Relaxed crystal structures

LiMnGe (P21/m), relaxed in r2SCAN:
{"group": "P2_1/m", "cell": {"a": 3.063, "b": 4.278, "c": 7.336, "beta": 90.69}, "sites": [["Li", "2e", 0.2435, 0.25, 0.1169], ["Mn", "2e", 0.7217, 0.25, 0.4522], ["Ge", "2e", 0.2374, 0.25, 0.7468]]}

CaMnGe (P4/nmm), relaxed in PBE:
{"group": "P4/nmm", "origin": 2, "cell": {"a": 4.176, "c": 7.214}, "sites": [["Ca", "2c", 0.25, 0.25, 0.33], ["Mn", "2a", 0.75, 0.25, 0], ["Ge", "2c", 0.25, 0.25, 0.7895]]}

YMnGa (P4/nmm), relaxed in PBE:
{"group": "P4/nmm", "origin": 2, "cell": {"a": 4.154, "c": 7.05}, "sites": [["Y", "2c", 0.25, 0.25, 0.3226], ["Mn", "2a", 0.75, 0.25, 0], ["Ga", "2c", 0.25, 0.25, 0.7767]]}
